Relaxed structures from a DFT study of Rh on Si's site at the Lomer edge dislocation in Si (Fd-3m)

They can include metastable forms and reference structures, such as a clean host or a free molecule. Learned potentials proposed many of the starting structures, and made any amorphous part.

The defect in the dipole's cell (RhSi559), relaxed in r2SCAN:
560
Lattice="19.118 -19.3038 -1.9265 19.1181 19.3038 1.9234 0 0 15.3992" pbc="T T T"
Si 29.316 -4.446 -0.197
Si 26.638 -0.596 -0.051
Si 19.208 -17.247 0
Si 21.221 -15.862 -0.001
Si 17.391 -15.848 -0.002
Si 15.891 -11.69 -0.003
Si 19.627 -11.741 -0.002
Si 23.471 -11.724 -0.002
Si 12.124 -11.57 -0.003
Si 25.447 -10.354 -0.004
Si 14.047 -10.301 -0.002
Si 17.778 -10.324 -0.003
Si 21.548 -10.343 -0.003
Si 8.273 -6.476 0
Si 12.11 -6.476 0
Si 15.816 -6.313 -0.001
Si 19.518 -6.195 -0.001
Si 23.384 -6.163 0
Si 27.368 -5.972 -0.036
Si 31.261 -5.975 -0.034
Si 10.192 -5.238 0
Si 6.493 -5.024 0.001
Si 13.892 -5.023 -0.001
Si 17.568 -4.814 -0.002
Si 21.38 -4.804 -0.003
Si 25.266 -4.729 -0.017
Si 33.362 -4.732 -0.016
Si 9.001 -1.242 0
Si 11.381 -1.242 0
Si 5.419 -0.761 0.001
Si 14.963 -0.76 -0.001
Si 1.555 -0.706 0.001
Si 18.83 -0.705 -0.001
Si 22.699 -0.663 -0.002
Si 35.927 -0.664 -0.002
Si 31.99 -0.597 -0.049
Si 29.315 -3.078 1.849
Si 18.854 -18.592 1.924
Si 17.581 -14.491 1.922
Si 21.399 -14.491 1.924
Si 19.53 -13.108 1.923
Si 23.398 -13.126 1.923
Si 15.822 -13.004 1.922
Si 10.192 -9.021 1.925
Si 14.044 -9.018 1.925
Si 17.777 -8.988 1.923
Si 21.547 -8.954 1.924
Si 25.456 -8.909 1.914
Si 29.313 -8.895 1.912
Si 8.263 -7.752 1.926
Si 12.123 -7.752 1.925
Si 15.888 -7.627 1.924
Si 19.62 -7.563 1.923
Si 23.462 -7.564 1.922
Si 27.381 -7.442 1.896
Si 10.191 -3.991 1.925
Si 6.584 -3.722 1.925
Si 13.798 -3.722 1.924
Si 17.377 -3.457 1.923
Si 21.205 -3.432 1.921
Si 25.157 -3.339 1.914
Si 33.47 -3.342 1.916
Si 8.504 -2.475 1.925
Si 11.879 -2.475 1.925
Si 4.99 -2.095 1.925
Si 15.393 -2.093 1.924
Si 19.19 -2.049 1.923
Si 23.05 -2.018 1.92
Si 35.576 -2.019 1.92
Si 27.051 -1.887 1.905
Si 31.577 -1.888 1.907
Si 7.942 1.903 1.925
Si 12.442 1.903 1.925
Si 3.945 2.027 1.925
Si 16.44 2.027 1.925
Si 20.298 2.056 1.925
Si 24.101 2.086 1.917
Si 34.527 2.087 1.916
Si 27.627 2.443 1.904
Si 31.003 2.444 1.905
Si 10.191 3.124 1.925
Si 6.048 3.353 1.925
Si 14.337 3.351 1.925
Si 18.285 3.441 1.926
Si 22.12 3.454 1.924
Si 25.711 3.701 1.919
Si 32.919 3.702 1.917
Si 29.315 3.963 1.912
Si 8.259 7.501 1.923
Si 12.128 7.501 1.923
Si 16.034 7.578 1.925
Si 19.879 7.561 1.924
Si 23.615 7.613 1.922
Si 27.381 7.734 1.921
Si 10.194 8.95 1.92
Si 14.058 8.948 1.923
Si 17.958 8.958 1.925
Si 21.728 8.978 1.924
Si 25.46 9.002 1.923
Si 29.313 9.003 1.922
Si 23.686 12.99 1.925
Si 16.124 13.138 1.927
Si 19.986 13.106 1.926
Si 18.127 14.498 1.924
Si 21.937 14.487 1.924
Si 19.204 -17.249 3.849
Si 21.219 -15.862 3.848
Si 17.39 -15.846 3.848
Si 15.89 -11.692 3.848
Si 19.627 -11.742 3.848
Si 23.474 -11.72 3.846
Si 12.122 -11.575 3.849
Si 14.045 -10.305 3.849
Si 17.778 -10.326 3.848
Si 21.548 -10.344 3.848
Si 25.452 -10.346 3.843
Si 8.272 -6.476 3.85
Si 12.11 -6.475 3.849
Si 15.819 -6.312 3.848
Si 19.524 -6.193 3.847
Si 23.393 -6.161 3.846
Si 27.353 -6.018 3.837
Si 31.274 -6.02 3.837
Si 10.192 -5.238 3.85
Si 13.894 -5.023 3.849
Si 17.573 -4.814 3.847
Si 21.39 -4.803 3.846
Si 25.284 -4.731 3.842
Si 33.342 -4.733 3.843
Si 29.313 -4.555 3.81
Si 9 -1.241 3.849
Si 11.381 -1.241 3.85
Si 14.967 -0.761 3.848
Si 18.838 -0.706 3.848
Si 22.715 -0.668 3.846
Si 35.911 -0.669 3.846
Si 26.66 -0.552 3.84
Si 31.969 -0.552 3.841
Si 7.547 0.552 3.85
Si 12.835 0.552 3.849
Si 16.777 0.673 3.849
Si 20.654 0.711 3.848
Si 24.53 0.761 3.847
Si 34.1 0.762 3.846
Si 28.124 1.232 3.844
Si 30.507 1.232 3.845
Si 10.193 4.587 3.849
Si 6.173 4.752 3.849
Si 14.212 4.751 3.849
Si 21.926 4.81 3.848
Si 25.612 5.006 3.843
Si 33.015 5.006 3.842
Si 29.313 5.213 3.838
Si 8.232 6.053 3.848
Si 12.153 6.052 3.848
Si 19.977 6.193 3.849
Si 23.687 6.299 3.847
Si 27.397 6.456 3.844
Si 31.231 6.456 3.844
Si 21.728 10.314 3.85
Si 25.459 10.285 3.849
Si 14.052 10.392 3.842
Si 16.045 11.737 3.849
Si 19.885 11.738 3.85
Si 23.617 11.676 3.85
Si 12.127 11.86 3.824
Si 22.124 15.845 3.849
Si 18.3 15.869 3.848
Si 20.315 17.253 3.848
Si 6.49 -5.024 3.85
Si 5.414 -0.762 3.85
Si 1.547 -0.707 3.85
Si 3.608 0.673 3.85
Si 18.105 4.811 3.85
Si 16.106 6.176 3.85
Si 17.959 10.347 3.85
Si 18.854 -18.592 5.773
Si 17.58 -14.492 5.774
Si 21.401 -14.489 5.772
Si 19.53 -13.11 5.773
Si 23.401 -13.122 5.772
Si 15.822 -13.004 5.774
Si 10.192 -9.021 5.774
Si 14.045 -9.018 5.772
Si 17.779 -8.987 5.772
Si 21.55 -8.951 5.772
Si 25.453 -8.916 5.772
Si 29.312 -8.906 5.772
Si 8.263 -7.752 5.774
Si 12.124 -7.751 5.774
Si 15.889 -7.627 5.773
Si 19.622 -7.562 5.772
Si 23.466 -7.561 5.772
Si 27.379 -7.46 5.772
Si 10.191 -3.991 5.774
Si 6.583 -3.722 5.775
Si 13.799 -3.721 5.773
Si 17.38 -3.457 5.772
Si 21.209 -3.433 5.772
Si 25.16 -3.341 5.772
Si 33.467 -3.342 5.773
Si 29.315 -3.103 5.773
Si 8.503 -2.475 5.774
Si 11.879 -2.475 5.774
Si 4.988 -2.096 5.775
Si 15.395 -2.094 5.773
Si 19.193 -2.05 5.773
Si 23.053 -2.018 5.772
Si 35.573 -2.02 5.772
Si 27.055 -1.892 5.772
Si 31.573 -1.893 5.773
Si 7.941 1.904 5.774
Si 12.442 1.903 5.774
Si 3.943 2.027 5.775
Si 16.442 2.027 5.774
Si 20.302 2.054 5.773
Si 24.103 2.09 5.773
Si 34.525 2.092 5.772
Si 27.628 2.463 5.771
Si 31.002 2.463 5.772
Si 10.191 3.125 5.774
Si 6.047 3.353 5.774
Si 14.337 3.352 5.775
Si 18.287 3.44 5.775
Si 22.12 3.455 5.774
Si 25.708 3.71 5.773
Si 32.922 3.711 5.771
Si 29.315 3.98 5.772
Si 8.26 7.504 5.771
Si 12.128 7.503 5.771
Si 16.031 7.582 5.773
Si 19.879 7.56 5.774
Si 23.616 7.611 5.773
Si 27.383 7.728 5.772
Si 10.194 8.954 5.768
Si 14.053 8.955 5.77
Si 17.957 8.957 5.775
Si 21.729 8.977 5.774
Si 25.462 8.998 5.773
Si 29.313 9.001 5.773
Si 23.683 12.991 5.774
Si 16.114 13.14 5.773
Si 19.98 13.108 5.774
Si 18.117 14.499 5.773
Si 21.931 14.487 5.774
Si 19.208 -17.247 7.696
Si 21.221 -15.861 7.696
Si 17.39 -15.849 7.698
Si 15.891 -11.69 7.698
Si 19.628 -11.741 7.697
Si 23.474 -11.72 7.699
Si 12.124 -11.57 7.699
Si 14.047 -10.302 7.698
Si 17.779 -10.325 7.697
Si 21.548 -10.344 7.696
Si 25.452 -10.347 7.702
Si 8.272 -6.476 7.699
Si 12.11 -6.475 7.698
Si 15.819 -6.312 7.697
Si 19.524 -6.193 7.697
Si 23.393 -6.161 7.698
Si 27.353 -6.019 7.708
Si 31.274 -6.019 7.708
Si 10.192 -5.238 7.699
Si 6.49 -5.024 7.699
Si 13.894 -5.023 7.698
Si 17.573 -4.814 7.697
Si 21.39 -4.803 7.698
Si 25.284 -4.731 7.702
Si 33.342 -4.733 7.703
Si 29.313 -4.555 7.735
Si 9 -1.241 7.699
Si 11.381 -1.241 7.699
Si 5.415 -0.762 7.699
Si 14.967 -0.761 7.697
Si 1.547 -0.708 7.699
Si 18.838 -0.707 7.697
Si 22.715 -0.668 7.698
Si 35.911 -0.669 7.698
Si 26.66 -0.552 7.704
Si 31.969 -0.552 7.704
Si 7.547 0.552 7.699
Si 12.835 0.552 7.699
Si 3.608 0.673 7.699
Si 16.777 0.673 7.698
Si 20.654 0.711 7.698
Si 24.53 0.761 7.699
Si 34.1 0.762 7.698
Si 28.124 1.233 7.699
Si 30.506 1.232 7.7
Si 10.193 4.589 7.699
Si 6.175 4.754 7.698
Si 14.211 4.753 7.699
Si 18.104 4.813 7.698
Si 21.925 4.81 7.699
Si 25.612 5.005 7.702
Si 33.015 5.006 7.701
Si 29.313 5.212 7.706
Si 8.233 6.056 7.699
Si 12.152 6.056 7.699
Si 16.104 6.179 7.699
Si 19.976 6.193 7.699
Si 23.687 6.298 7.7
Si 27.397 6.456 7.701
Si 31.231 6.456 7.7
Si 17.956 10.349 7.699
Si 21.726 10.315 7.698
Si 25.458 10.285 7.697
Si 14.053 10.386 7.699
Si 16.04 11.74 7.699
Si 19.883 11.739 7.699
Si 23.616 11.676 7.698
Si 12.128 11.844 7.699
Si 22.121 15.844 7.698
Si 18.297 15.868 7.699
Si 20.312 17.252 7.698
Si 18.863 -18.589 9.62
Si 17.582 -14.491 9.622
Si 21.4 -14.491 9.622
Si 19.531 -13.108 9.622
Si 23.398 -13.127 9.622
Si 15.822 -13.004 9.623
Si 10.192 -9.02 9.623
Si 14.045 -9.017 9.622
Si 17.778 -8.988 9.621
Si 21.547 -8.954 9.621
Si 25.455 -8.91 9.63
Si 29.312 -8.895 9.633
Si 8.263 -7.751 9.624
Si 12.124 -7.751 9.623
Si 15.889 -7.626 9.622
Si 19.621 -7.563 9.621
Si 23.462 -7.565 9.622
Si 27.38 -7.442 9.649
Si 10.191 -3.992 9.623
Si 6.584 -3.722 9.624
Si 13.798 -3.722 9.622
Si 17.377 -3.457 9.621
Si 21.205 -3.432 9.622
Si 25.158 -3.339 9.629
Si 33.47 -3.341 9.63
Si 8.504 -2.475 9.623
Si 11.879 -2.475 9.623
Si 4.99 -2.095 9.624
Si 15.393 -2.093 9.623
Si 19.19 -2.049 9.623
Si 23.05 -2.018 9.624
Si 35.576 -2.019 9.624
Si 27.052 -1.887 9.639
Si 31.577 -1.888 9.639
Si 7.942 1.904 9.623
Si 12.441 1.904 9.623
Si 3.945 2.028 9.623
Si 16.44 2.027 9.622
Si 20.298 2.056 9.621
Si 24.1 2.086 9.628
Si 34.526 2.086 9.628
Si 27.626 2.443 9.638
Si 31.002 2.443 9.64
Si 10.191 3.125 9.623
Si 6.048 3.354 9.623
Si 14.336 3.352 9.623
Si 18.285 3.441 9.622
Si 22.119 3.454 9.624
Si 25.711 3.701 9.627
Si 32.919 3.701 9.625
Si 29.315 3.962 9.633
Si 8.259 7.504 9.626
Si 12.127 7.503 9.626
Si 16.031 7.581 9.625
Si 19.878 7.56 9.623
Si 23.615 7.613 9.623
Si 27.381 7.734 9.623
Si 10.193 8.954 9.63
Si 14.053 8.955 9.628
Si 17.957 8.957 9.623
Si 21.727 8.978 9.623
Si 25.46 9.001 9.623
Si 29.313 9.003 9.623
Si 23.683 12.99 9.622
Si 16.114 13.14 9.625
Si 19.98 13.108 9.623
Si 18.117 14.498 9.625
Si 21.931 14.487 9.623
Si 29.315 -3.079 9.696
Si 19.208 -17.248 11.548
Si 21.221 -15.862 11.547
Si 17.392 -15.846 11.547
Si 15.891 -11.689 11.547
Si 19.627 -11.741 11.547
Si 23.471 -11.724 11.546
Si 12.124 -11.569 11.548
Si 25.447 -10.354 11.548
Si 14.048 -10.301 11.548
Si 17.779 -10.324 11.547
Si 21.548 -10.343 11.547
Si 8.273 -6.476 11.549
Si 12.11 -6.476 11.548
Si 15.817 -6.313 11.547
Si 19.518 -6.194 11.545
Si 23.384 -6.163 11.544
Si 10.192 -5.238 11.549
Si 6.493 -5.024 11.549
Si 13.892 -5.023 11.548
Si 17.568 -4.813 11.547
Si 21.38 -4.804 11.547
Si 9.001 -1.241 11.548
Si 11.381 -1.242 11.548
Si 5.419 -0.761 11.548
Si 14.963 -0.76 11.546
Si 1.555 -0.706 11.548
Si 18.83 -0.705 11.546
Si 22.698 -0.663 11.546
Si 35.927 -0.664 11.546
Si 7.549 0.553 11.548
Si 12.833 0.553 11.548
Si 3.613 0.674 11.548
Si 16.772 0.674 11.547
Si 20.645 0.714 11.545
Si 10.193 4.586 11.549
Si 6.174 4.752 11.548
Si 14.212 4.75 11.549
Si 18.105 4.811 11.548
Si 21.924 4.81 11.548
Si 25.611 5.005 11.55
Si 33.015 5.006 11.548
Si 29.313 5.218 11.55
Si 8.232 6.052 11.549
Si 12.153 6.051 11.549
Si 16.106 6.175 11.548
Si 19.976 6.193 11.548
Si 23.686 6.298 11.549
Si 27.395 6.458 11.548
Si 31.233 6.458 11.547
Si 17.959 10.347 11.548
Si 21.727 10.315 11.547
Si 25.457 10.287 11.547
Si 16.044 11.737 11.55
Si 19.884 11.738 11.548
Si 23.616 11.677 11.548
Si 22.124 15.845 11.548
Si 18.3 15.869 11.549
Si 20.315 17.253 11.548
Si 27.367 -5.972 11.581
Si 31.26 -5.974 11.581
Si 25.265 -4.729 11.561
Si 33.361 -4.732 11.562
Si 26.637 -0.596 11.594
Si 31.988 -0.598 11.596
Si 24.526 0.753 11.553
Si 34.102 0.752 11.553
Si 28.117 1.191 11.558
Si 30.511 1.19 11.559
Si 14.051 10.392 11.557
Si 12.126 11.86 11.575
Si 29.315 -4.445 11.744
Si 18.862 -18.59 13.475
Si 17.582 -14.491 13.472
Si 21.399 -14.492 13.472
Si 19.53 -13.108 13.472
Si 23.398 -13.127 13.472
Si 15.822 -13.004 13.472
Si 10.192 -9.019 13.473
Si 14.045 -9.016 13.473
Si 17.778 -8.987 13.472
Si 21.547 -8.952 13.472
Si 25.448 -8.92 13.472
Si 29.313 -8.897 13.472
Si 8.263 -7.751 13.474
Si 12.124 -7.75 13.473
Si 15.889 -7.625 13.473
Si 19.62 -7.561 13.472
Si 23.462 -7.563 13.472
Si 27.366 -7.459 13.472
Si 10.191 -3.993 13.474
Si 6.59 -3.723 13.474
Si 13.792 -3.723 13.473
Si 17.358 -3.458 13.472
Si 21.159 -3.436 13.471
Si 25.045 -3.324 13.471
Si 33.582 -3.327 13.473
Rh 29.314 -2.889 13.474
Si 8.507 -2.475 13.474
Si 11.876 -2.475 13.474
Si 5.001 -2.094 13.475
Si 15.382 -2.092 13.473
Si 31.626 -2.051 13.474
Si 19.164 -2.049 13.473
Si 22.983 -2.019 13.472
Si 27.001 -2.046 13.471
Si 35.644 -2.02 13.472
Si 7.942 1.903 13.474
Si 12.441 1.903 13.473
Si 3.945 2.027 13.474
Si 16.44 2.027 13.473
Si 20.299 2.054 13.472
Si 24.097 2.088 13.472
Si 34.53 2.089 13.471
Si 27.631 2.448 13.471
Si 30.998 2.448 13.472
Si 10.191 3.123 13.474
Si 6.048 3.352 13.473
Si 14.336 3.351 13.474
Si 18.285 3.44 13.473
Si 22.118 3.456 13.473
Si 25.711 3.7 13.473
Si 32.919 3.7 13.471
Si 29.315 3.969 13.472
Si 8.259 7.501 13.474
Si 12.128 7.5 13.475
Si 16.034 7.577 13.473
Si 19.879 7.561 13.473
Si 23.614 7.613 13.473
Si 27.381 7.735 13.472
Si 10.194 8.949 13.478
Si 14.058 8.948 13.475
Si 17.957 8.958 13.474
Si 21.727 8.978 13.473
Si 25.46 9.002 13.473
Si 29.313 9.004 13.472
Si 23.685 12.99 13.472
Si 16.124 13.138 13.471
Si 19.986 13.107 13.472
Si 18.126 14.498 13.474
Si 21.936 14.488 13.473
Si 7.549 0.552 15.399
Si 12.833 0.552 15.399
Si 3.612 0.674 15.4
Si 16.773 0.674 15.399
Si 20.646 0.714 15.4
Si 24.526 0.752 15.391
Si 34.103 0.752 15.39
Si 28.118 1.191 15.384
Si 30.512 1.19 15.385
Si 10.193 4.586 15.399
Si 14.212 4.75 15.399
Si 6.173 4.751 15.398
Si 18.106 4.811 15.399
Si 21.924 4.811 15.398
Si 25.611 5.005 15.395
Si 33.015 5.006 15.393
Si 29.313 5.218 15.393
Si 8.232 6.051 15.399
Si 12.153 6.05 15.399
Si 16.106 6.175 15.399
Si 19.976 6.193 15.399
Si 23.687 6.299 15.397
Si 27.395 6.458 15.396
Si 31.233 6.458 15.395
Si 17.959 10.349 15.399
Si 21.727 10.316 15.398
Si 25.458 10.287 15.397
Si 14.059 10.383 15.399
Si 16.045 11.739 15.399
Si 19.885 11.74 15.399
Si 23.616 11.678 15.398
Si 12.141 11.844 15.399
Si 22.142 15.843 15.398
Si 18.346 15.866 15.399
Si 20.342 17.253 15.398
